Relaxed surfaces of TaCo2B4 (Immm)

Miller indices refer to the conventional cell with roughly a = 3.0 Å, b = 3.1 Å, c = 12.4 Å. A slab's termination, or an adsorbate's site, needn't be the most stable one. Unless it was free, the lattice is the bulk crystal's, which may come from another functional.

A (112) slab (20 B, 10 Co and 5 Ta atoms), relaxed in r2SCAN:
35
Lattice="4.3465 0 0 -0.0651 6.5576 0 0 0 23.901" pbc="T T F"
B -0.007 4.922 7.542
B 1.185 1.378 7.593
B 0.045 0.081 7.819
Co 3.205 1.742 7.813
Ta 2.152 5.783 7.874
Co 1.065 3.26 8.177
B 3.289 3.711 8.173
B 3.388 0.67 9.456
Co 1.137 1.078 9.641
B 2.243 4.216 9.583
Ta 0.07 5.118 9.912
Co 3.355 2.575 10.204
B 2.234 5.992 10.175
B 1.173 2.978 10.302
B 1.197 6.532 11.549
B 0.13 3.518 11.65
Co 3.419 0.37 11.683
Ta 2.304 4.399 11.951
Co 1.253 1.87 12.218
B 0.13 5.279 12.251
B 3.41 2.265 12.352
B 3.434 5.82 13.599
B 2.373 2.805 13.726
Co 1.252 6.223 13.697
Ta 0.19 3.68 13.989
Co 3.535 1.162 14.26
B 2.364 4.582 14.318
B 1.284 1.57 14.445
B 1.318 5.086 15.728
Co 3.542 5.538 15.724
Ta 2.455 3.015 16.027
Co 1.467 0.498 16.088
B 0.281 2.159 16.082
B 3.487 0.862 16.308
B 0.267 3.876 16.359

A (001) slab (12 B, 6 Co and 3 Ta atoms), relaxed in r2SCAN:
21
Lattice="3.027 0 0 0 3.1192 0 0 0 31.8911" pbc="T T F"
Co 1.514 0 7.537
B 0 1.56 7.845
B 1.514 1.56 8.797
Ta 0 0 9.756
B 1.514 1.56 10.695
B 0 1.56 11.638
Co 1.514 0 12.073
Co 0 1.56 13.64
B 1.514 0 14.063
B 0 0 15.01
Ta 1.514 1.56 15.946
B 0 0 16.881
B 1.514 0 17.829
Co 0 1.56 18.251
Co 1.514 0 19.818
B 0 1.56 20.253
B 1.514 1.56 21.196
Ta 0 0 22.135
B 1.514 1.56 23.094
B 0 1.56 24.046
Co 1.514 0 24.354

A (110) slab (40 B, 20 Co and 10 Ta atoms), relaxed in r2SCAN:
70
Lattice="4.3465 0 0 0 12.3748 0 0 0 25.7614" pbc="T T F"
B 2.147 0.854 7.515
B 2.147 11.521 7.515
Ta 4.301 0 7.607
B 1.101 1.835 8.468
B 1.101 10.54 8.468
Co 3.23 2.251 8.627
B 3.379 4.208 8.645
B 3.379 8.167 8.645
Co 3.23 10.124 8.627
Co 1.023 3.793 8.74
Co 1.023 8.582 8.74
B 2.235 5.293 9.345
B 2.235 7.082 9.345
Ta 0.052 6.187 9.519
Ta 2.218 0 9.739
B 0.057 0.93 9.688
B 0.057 11.445 9.688
B 1.218 4.307 10.638
B 1.218 8.068 10.638
Co 3.306 3.862 10.711
Co 3.306 8.513 10.711
B 3.336 1.868 10.768
Co 1.171 2.281 10.798
Co 1.171 10.094 10.798
B 3.336 10.507 10.768
B 0.13 5.258 11.695
Ta 2.319 6.187 11.692
B 0.13 7.117 11.695
Ta 0.119 0 11.882
B 2.292 0.928 11.886
B 2.292 11.447 11.886
Co 1.243 3.892 12.843
B 3.443 4.306 12.824
B 3.443 8.069 12.824
Co 1.243 8.482 12.843
B 1.23 1.882 12.938
Co 3.43 2.295 12.918
Co 3.43 10.08 12.918
B 1.23 10.493 12.938
B 2.38 5.26 13.876
Ta 0.206 6.187 13.879
B 2.38 7.115 13.876
Ta 2.353 0 14.069
B 0.195 0.93 14.066
B 0.195 11.445 14.066
Co 3.501 3.907 14.963
B 1.337 4.319 14.994
B 1.337 8.056 14.994
Co 3.501 8.468 14.963
B 3.454 1.881 15.124
Co 1.366 2.325 15.051
Co 1.366 10.049 15.051
B 3.454 10.494 15.124
Ta 2.454 6.187 16.022
B 0.269 5.258 16.073
B 0.269 7.117 16.073
Ta 0.274 0 16.243
B 2.437 0.895 16.416
B 2.437 11.48 16.416
Co 3.649 2.395 17.022
Co 3.649 9.98 17.022
B 1.294 1.979 17.116
Co 1.442 3.937 17.135
Co 1.442 8.438 17.135
B 1.294 10.395 17.116
B 3.572 4.353 17.293
B 3.572 8.022 17.293
B 2.525 5.333 18.246
Ta 0.371 6.187 18.154
B 2.525 7.041 18.246

A (015) slab (24 B, 12 Co and 6 Ta atoms), relaxed in r2SCAN:
42
Lattice="3.027 0 0 1.5135 9.9545 0 0 0 25.6043" pbc="T T F"
B 3.027 7.366 7.579
B 1.514 3.1 7.778
Co 1.514 1.084 7.947
Ta 3.027 4.858 7.977
B 1.514 6.648 7.952
Co 1.514 8.681 8.117
B 3.027 2.427 8.173
B 3.027 9.732 9.384
B 1.514 5.541 9.639
Co 1.514 3.516 9.81
Ta 3.027 7.316 9.92
Co 3.027 1.268 10.034
B 1.514 9.128 10.129
B 3.027 4.922 10.375
B 1.514 2.212 11.317
B 1.514 7.973 11.598
Co 1.514 5.889 11.698
Ta 3.027 9.782 11.831
Co 3.027 3.697 11.98
B 3.027 1.628 12.07
B 3.027 7.379 12.337
B 1.514 4.657 13.267
B 3.027 0.454 13.534
Co 1.514 8.339 13.624
Ta 1.514 2.255 13.773
Co 3.027 6.147 13.906
B 3.027 4.064 14.006
B 3.027 9.824 14.288
B 1.514 7.114 15.229
B 3.027 2.908 15.475
Co 3.027 0.814 15.57
Ta 1.514 4.721 15.685
Co 3.027 8.521 15.794
B 3.027 6.496 15.965
B 1.514 2.305 16.221
B 1.514 9.61 17.432
Co 3.027 3.355 17.487
Ta 1.514 7.178 17.627
Co 1.514 0.998 17.657
B 3.027 5.388 17.653
B 3.027 8.936 17.826
B 1.514 4.67 18.025

A (112) slab (16 B, 8 Co and 4 Ta atoms), relaxed in RPBE:
28
Lattice="4.3955 0 0 -0.0742 6.634 0 0 0 21.937" pbc="T T F"
B -0.018 4.969 7.549
B 1.187 1.365 7.597
B 0.046 0.056 7.769
Co 3.238 1.74 7.827
Ta 2.171 5.839 7.878
Co 1.074 3.288 8.196
B 3.322 3.754 8.196
B 3.43 0.667 9.488
B 2.275 4.268 9.616
Co 1.169 1.089 9.666
Ta 0.07 5.177 9.948
Co 3.416 2.616 10.239
B 2.265 6.049 10.199
B 1.186 3.029 10.349
B 1.234 6.602 11.588
Co 3.474 0.382 11.698
B 0.156 3.583 11.738
Ta 2.35 4.455 11.989
Co 1.326 1.908 12.271
B 0.146 5.363 12.321
B 3.46 2.33 12.449
B 3.494 5.878 13.741
Co 1.347 6.344 13.741
Co 3.653 1.258 14.11
Ta 0.249 3.793 14.059
B 2.449 2.941 14.168
B 1.307 1.632 14.34
B 2.438 4.663 14.388

A (112) slab with H added as an adsorbate (32 B, 16 Co, 1 H and 8 Ta atoms), relaxed in RPBE with the first 28 atoms held:
57
Lattice="4.3214 6.634 0 -4.4697 6.634 0 0 0 21.937" pbc="T T F"
B -0.018 4.969 6.299
B -3.282 7.999 6.347
B 1.113 7.999 6.347
B -0.092 11.602 6.299
B -4.424 6.69 6.519
B -0.028 6.69 6.519
Co -1.158 1.74 6.577
Ta -2.225 5.839 6.628
Ta 2.171 5.839 6.628
Co -1.232 8.374 6.577
Co 1.074 3.288 6.946
B -1.074 3.754 6.946
Co 0.999 9.922 6.946
B -1.148 10.388 6.946
B -1.04 7.301 8.238
B 3.356 7.301 8.238
B -2.121 4.268 8.366
B 2.275 4.268 8.366
Co -3.301 7.723 8.416
Co 1.095 7.723 8.416
Ta 0.07 5.177 8.698
Ta -0.004 11.811 8.698
B -2.131 6.049 8.949
B 2.265 6.049 8.949
Co -0.979 2.616 8.989
Co -1.053 9.25 8.989
B 1.186 3.029 9.099
B 1.112 9.663 9.099
B -3.166 6.61 10.33
B 1.233 6.604 10.333
Co -0.998 7.017 10.444
Co 3.406 7.014 10.438
B 0.156 3.583 10.489
B 0.083 10.221 10.488
Ta 2.347 4.451 10.738
Ta -2.051 4.469 10.751
Co -3.149 8.532 11.047
Co 1.257 8.545 11.001
B 0.145 5.36 11.062
B 0.071 12.004 11.081
B -0.94 2.331 11.173
B -1.006 8.965 11.191
B -0.881 5.88 12.478
B 3.461 5.87 12.466
Co 1.336 6.341 12.482
Co -3.068 6.353 12.521
Co -0.811 1.277 12.833
Ta 0.238 3.795 12.811
Co -0.777 7.9 12.843
Ta 0.169 10.42 12.803
B -2.026 9.571 12.927
B -1.963 2.966 12.967
B -1.946 4.674 13.136
B 2.426 4.659 13.138
B -3.186 8.284 13.131
B 1.249 8.273 13.083
H -3.136 7.215 13.931

A (112) slab with H added as an adsorbate (32 B, 16 Co, 1 H and 8 Ta atoms), relaxed in RPBE with the first 28 atoms held:
57
Lattice="4.3214 6.634 0 -4.4697 6.634 0 0 0 21.937" pbc="T T F"
B -0.018 4.969 6.299
B -3.282 7.999 6.347
B 1.113 7.999 6.347
B -0.092 11.602 6.299
B -4.424 6.69 6.519
B -0.028 6.69 6.519
Co -1.158 1.74 6.577
Ta -2.225 5.839 6.628
Ta 2.171 5.839 6.628
Co -1.232 8.374 6.577
Co 1.074 3.288 6.946
B -1.074 3.754 6.946
Co 0.999 9.922 6.946
B -1.148 10.388 6.946
B -1.04 7.301 8.238
B 3.356 7.301 8.238
B -2.121 4.268 8.366
B 2.275 4.268 8.366
Co -3.301 7.723 8.416
Co 1.095 7.723 8.416
Ta 0.07 5.177 8.698
Ta -0.004 11.811 8.698
B -2.131 6.049 8.949
B 2.265 6.049 8.949
Co -0.979 2.616 8.989
Co -1.053 9.25 8.989
B 1.186 3.029 9.099
B 1.112 9.663 9.099
B -3.163 6.603 10.336
B 1.231 6.602 10.333
Co -0.991 7.018 10.44
Co 3.404 7.021 10.441
B 0.159 3.58 10.488
B 0.08 10.22 10.489
Ta 2.351 4.456 10.741
Ta -2.049 4.46 10.758
Co -3.135 8.544 11.007
Co 1.251 8.548 11.004
B 0.146 5.359 11.069
B 0.073 11.997 11.071
B -0.94 2.337 11.202
B -1.015 8.959 11.18
B -0.88 5.882 12.472
B 3.486 5.879 12.472
Co 1.347 6.345 12.485
Co -3.058 6.382 12.474
B -1.943 2.912 12.822
Ta 0.268 3.787 12.81
Co -0.81 7.9 12.849
Ta 0.163 10.406 12.803
Co -0.741 1.249 12.856
B -2.014 9.581 12.943
B 2.443 4.668 13.144
B -3.167 8.283 13.084
B 1.24 8.256 13.081
B -1.922 4.646 13.162
H -2.865 5.073 13.95

A (112) slab with H added as an adsorbate (32 B, 16 Co, 1 H and 8 Ta atoms), relaxed in RPBE with the first 28 atoms held:
57
Lattice="4.3214 6.634 0 -4.4697 6.634 0 0 0 21.937" pbc="T T F"
B -0.018 4.969 6.299
B -3.282 7.999 6.347
B 1.113 7.999 6.347
B -0.092 11.602 6.299
B -4.424 6.69 6.519
B -0.028 6.69 6.519
Co -1.158 1.74 6.577
Ta -2.225 5.839 6.628
Ta 2.171 5.839 6.628
Co -1.232 8.374 6.577
Co 1.074 3.288 6.946
B -1.074 3.754 6.946
Co 0.999 9.922 6.946
B -1.148 10.388 6.946
B -1.04 7.301 8.238
B 3.356 7.301 8.238
B -2.121 4.268 8.366
B 2.275 4.268 8.366
Co -3.301 7.723 8.416
Co 1.095 7.723 8.416
Ta 0.07 5.177 8.698
Ta -0.004 11.811 8.698
B -2.131 6.049 8.949
B 2.265 6.049 8.949
Co -0.979 2.616 8.989
Co -1.053 9.25 8.989
B 1.186 3.029 9.099
B 1.112 9.663 9.099
B -3.163 6.603 10.335
B 1.232 6.602 10.338
Co 3.397 7.02 10.442
B 0.154 3.582 10.484
Co -0.999 7.017 10.458
B 0.08 10.215 10.489
Ta -2.048 4.452 10.738
Ta 2.352 4.452 10.736
Co -3.148 8.544 11.015
Co 1.23 8.538 11.044
B 0.144 5.359 11.067
B 0.069 11.998 11.065
B -0.934 2.327 11.202
B -1.001 8.962 11.214
B -0.91 5.867 12.477
B 3.503 5.866 12.494
Co -3.054 6.339 12.491
Co 1.356 6.326 12.485
B -1.928 2.942 12.85
Ta 0.255 3.791 12.802
B -2.037 9.567 12.837
Ta 0.179 10.429 12.807
Co -0.74 1.244 12.875
Co -0.849 7.87 12.907
B 2.443 4.649 13.133
B -1.955 4.656 13.131
B 1.313 8.243 13.117
B -3.164 8.258 13.093
H 0.292 8.563 13.977

A (112) slab with H added as an adsorbate (32 B, 16 Co, 1 H and 8 Ta atoms), relaxed in RPBE with the first 28 atoms held:
57
Lattice="4.3214 6.634 0 -4.4697 6.634 0 0 0 21.937" pbc="T T F"
B -0.018 4.969 6.299
B -3.282 7.999 6.347
B 1.113 7.999 6.347
B -0.092 11.602 6.299
B -4.424 6.69 6.519
B -0.028 6.69 6.519
Co -1.158 1.74 6.577
Ta -2.225 5.839 6.628
Ta 2.171 5.839 6.628
Co -1.232 8.374 6.577
Co 1.074 3.288 6.946
B -1.074 3.754 6.946
Co 0.999 9.922 6.946
B -1.148 10.388 6.946
B -1.04 7.301 8.238
B 3.356 7.301 8.238
B -2.121 4.268 8.366
B 2.275 4.268 8.366
Co -3.301 7.723 8.416
Co 1.095 7.723 8.416
Ta 0.07 5.177 8.698
Ta -0.004 11.811 8.698
B -2.131 6.049 8.949
B 2.265 6.049 8.949
Co -0.979 2.616 8.989
Co -1.053 9.25 8.989
B 1.186 3.029 9.099
B 1.112 9.663 9.099
B -3.161 6.6 10.329
B 1.224 6.606 10.337
Co -0.993 7.016 10.437
Co 3.403 7.015 10.447
B 0.147 3.586 10.479
B 0.085 10.216 10.493
Ta -2.044 4.457 10.739
Ta 2.348 4.456 10.774
Co 1.255 8.546 11.024
Co -3.149 8.551 10.992
B 0.144 5.361 11.073
B 0.076 11.985 11.051
B -0.938 2.331 11.185
B -1.011 8.96 11.19
B 3.465 5.93 12.369
B -0.903 5.872 12.498
Co 1.329 6.344 12.49
Co -3.072 6.351 12.472
B -2.069 9.496 12.682
Ta 0.223 3.784 12.804
Co -0.807 7.876 12.848
Ta 0.173 10.429 12.815
Co -0.787 1.266 12.853
B -1.974 2.955 12.958
B -1.981 4.673 13.141
B -3.221 8.255 13.076
B 1.222 8.269 13.11
B 2.443 4.659 13.217
H -1.345 11.117 14.271

A (112) slab with OH added as an adsorbate (32 B, 16 Co, 1 H, 1 O and 8 Ta atoms), relaxed in RPBE with the first 28 atoms held:
58
Lattice="4.3214 6.634 0 -4.4697 6.634 0 0 0 21.937" pbc="T T F"
B -0.018 4.969 6.299
B -3.282 7.999 6.347
B 1.113 7.999 6.347
B -0.092 11.602 6.299
B -4.424 6.69 6.519
B -0.028 6.69 6.519
Co -1.158 1.74 6.577
Ta -2.225 5.839 6.628
Ta 2.171 5.839 6.628
Co -1.232 8.374 6.577
Co 1.074 3.288 6.946
B -1.074 3.754 6.946
Co 0.999 9.922 6.946
B -1.148 10.388 6.946
B -1.04 7.301 8.238
B 3.356 7.301 8.238
B -2.121 4.268 8.366
B 2.275 4.268 8.366
Co -3.301 7.723 8.416
Co 1.095 7.723 8.416
Ta 0.07 5.177 8.698
Ta -0.004 11.811 8.698
B -2.131 6.049 8.949
B 2.265 6.049 8.949
Co -0.979 2.616 8.989
Co -1.053 9.25 8.989
B 1.186 3.029 9.099
B 1.112 9.663 9.099
B -3.169 6.597 10.34
B 1.227 6.61 10.314
Co -0.985 7.015 10.443
Co 3.397 7.014 10.446
B 0.152 3.582 10.487
B 0.086 10.224 10.479
Ta -2.038 4.458 10.747
Ta 2.347 4.45 10.768
Co -3.152 8.545 11.007
Co 1.262 8.571 10.975
B 0.156 5.351 11.073
B 0.063 11.996 11.095
B -0.944 2.327 11.182
B -1 8.973 11.201
Co 1.414 6.403 12.365
B -0.879 5.871 12.486
B 3.503 5.86 12.534
Co -3.025 6.342 12.491
B -1.983 9.501 12.716
Ta 0.256 3.766 12.843
Co -0.744 7.857 12.85
Ta 0.217 10.408 12.804
Co -0.719 1.262 12.858
B -1.915 2.948 12.919
B -3.143 8.252 13.082
B 1.278 8.268 13.077
B -1.93 4.668 13.151
B 2.497 4.604 13.284
O 1.569 4.6 14.492
H 1.338 5.517 14.748

A (112) slab with OH added as an adsorbate (32 B, 16 Co, 1 H, 1 O and 8 Ta atoms), relaxed in RPBE with the first 28 atoms held:
58
Lattice="4.3214 6.634 0 -4.4697 6.634 0 0 0 21.937" pbc="T T F"
B -0.018 4.969 6.299
B -3.282 7.999 6.347
B 1.113 7.999 6.347
B -0.092 11.602 6.299
B -4.424 6.69 6.519
B -0.028 6.69 6.519
Co -1.158 1.74 6.577
Ta -2.225 5.839 6.628
Ta 2.171 5.839 6.628
Co -1.232 8.374 6.577
Co 1.074 3.288 6.946
B -1.074 3.754 6.946
Co 0.999 9.922 6.946
B -1.148 10.388 6.946
B -1.04 7.301 8.238
B 3.356 7.301 8.238
B -2.121 4.268 8.366
B 2.275 4.268 8.366
Co -3.301 7.723 8.416
Co 1.095 7.723 8.416
Ta 0.07 5.177 8.698
Ta -0.004 11.811 8.698
B -2.131 6.049 8.949
B 2.265 6.049 8.949
Co -0.979 2.616 8.989
Co -1.053 9.25 8.989
B 1.186 3.029 9.099
B 1.112 9.663 9.099
B -3.163 6.612 10.337
B 1.228 6.594 10.339
Co -0.985 7.015 10.439
Co 3.397 7.019 10.438
B 0.155 3.587 10.498
B 0.082 10.218 10.482
Ta -2.028 4.455 10.741
Ta 2.353 4.455 10.736
Co 1.261 8.544 11.014
B 0.146 5.339 11.099
Co -3.178 8.556 11.066
B 0.076 11.996 11.059
B -0.932 2.346 11.196
B -1.016 8.97 11.204
B -0.896 5.859 12.493
B 3.514 5.882 12.481
Co -3.044 6.347 12.48
Co 1.365 6.323 12.475
Co -0.713 1.263 12.823
B -1.941 2.935 12.809
B -2.017 9.569 12.834
Ta 0.186 10.426 12.787
Co -0.8 7.878 12.854
B -1.993 4.668 13.115
B 2.48 4.667 13.115
B -3.147 8.259 13.1
B 1.245 8.252 13.082
Ta 0.263 3.829 13.21
O 0.23 3.92 15.126
H 0.968 3.729 15.723
